Relaxed surfaces of WNi3 (Pmmn)

Miller indices refer to the conventional cell with roughly a = 4.2 Å, b = 5.1 Å, c = 4.5 Å. A slab's termination, or an adsorbate's site, needn't be the most stable one. Unless it was free, the lattice is the bulk crystal's, which may come from another functional.

A (100) slab (12 Ni and 4 W atoms), relaxed in r2SCAN:
16
Lattice="4.4136 0 0 0 4.9872 0 0 0 21.0476" pbc="T T F"
Ni 1.479 0.025 7.393
Ni 3.665 1.247 7.386
Ni 1.479 2.469 7.393
W 3.74 3.74 7.488
W 0.676 1.247 9.41
Ni 2.913 2.503 9.494
Ni 0.7 3.74 9.481
Ni 2.913 4.978 9.494
Ni 1.501 0.009 11.554
Ni 3.714 1.247 11.567
Ni 1.501 2.484 11.554
W 3.737 3.74 11.638
W 0.673 1.247 13.559
Ni 2.934 2.518 13.654
Ni 0.749 3.74 13.661
Ni 2.934 4.963 13.654

A (100) slab with H2O added as an adsorbate (2 H, 24 Ni, 1 O and 8 W atoms), relaxed in r2SCAN with the first 16 atoms held:
35
Lattice="4.4136 4.9872 0 -4.4136 4.9872 0 0 0 21.0476" pbc="T T F"
Ni -0.749 1.247 6.136
Ni 1.479 2.469 6.143
Ni -2.934 5.012 6.143
Ni 1.479 5.012 6.143
Ni -0.749 6.234 6.136
Ni 1.479 7.456 6.143
W -0.673 3.74 6.238
W -0.673 8.728 6.238
W 0.676 1.247 8.16
Ni -1.501 2.503 8.244
Ni 0.7 3.74 8.231
Ni -1.501 4.978 8.244
Ni 2.913 4.978 8.244
W 0.676 6.234 8.16
Ni -1.501 7.49 8.244
Ni 0.7 8.728 8.231
Ni -0.686 1.247 10.345
Ni 1.498 2.477 10.316
Ni -2.915 5.004 10.316
Ni 1.503 4.996 10.294
Ni -0.705 6.234 10.313
Ni 1.503 7.472 10.294
W -0.672 3.737 10.371
W -0.673 8.731 10.371
W 0.688 6.234 12.3
W 0.693 1.246 12.403
Ni -1.484 2.52 12.379
Ni 0.76 3.749 12.395
Ni -1.463 4.957 12.394
Ni 2.93 4.961 12.38
Ni -1.463 7.51 12.394
Ni 0.76 8.719 12.395
O 0.589 1.245 14.678
H 0.028 0.472 14.85
H 0.034 2.023 14.851

A (100) slab with NH3 added as an adsorbate (3 H, 1 N, 24 Ni and 8 W atoms), relaxed in r2SCAN with the first 16 atoms held:
36
Lattice="4.4136 4.9872 0 -4.4136 4.9872 0 0 0 21.0476" pbc="T T F"
Ni -0.749 1.247 6.136
Ni 1.479 2.469 6.143
Ni -2.934 5.012 6.143
Ni 1.479 5.012 6.143
Ni -0.749 6.234 6.136
Ni 1.479 7.456 6.143
W -0.673 3.74 6.238
W -0.673 8.728 6.238
W 0.676 1.247 8.16
Ni -1.501 2.503 8.244
Ni 0.7 3.74 8.231
Ni -1.501 4.978 8.244
Ni 2.913 4.978 8.244
W 0.676 6.234 8.16
Ni -1.501 7.49 8.244
Ni 0.7 8.728 8.231
Ni -0.698 1.247 10.335
Ni 1.497 2.476 10.317
Ni -2.917 5.005 10.317
Ni 1.504 4.995 10.292
Ni -0.704 6.234 10.31
Ni 1.504 7.473 10.292
W -0.674 3.735 10.372
W -0.674 8.733 10.371
W 0.689 6.234 12.298
W 0.688 1.247 12.426
Ni -1.475 2.516 12.384
Ni 0.767 3.751 12.387
Ni -1.456 4.96 12.391
Ni 2.939 4.965 12.384
Ni -1.456 7.508 12.391
Ni 0.767 8.717 12.386
N 0.782 1.244 14.685
H 0.311 0.413 15.03
H 0.307 2.069 15.035
H -2.671 6.232 15.011
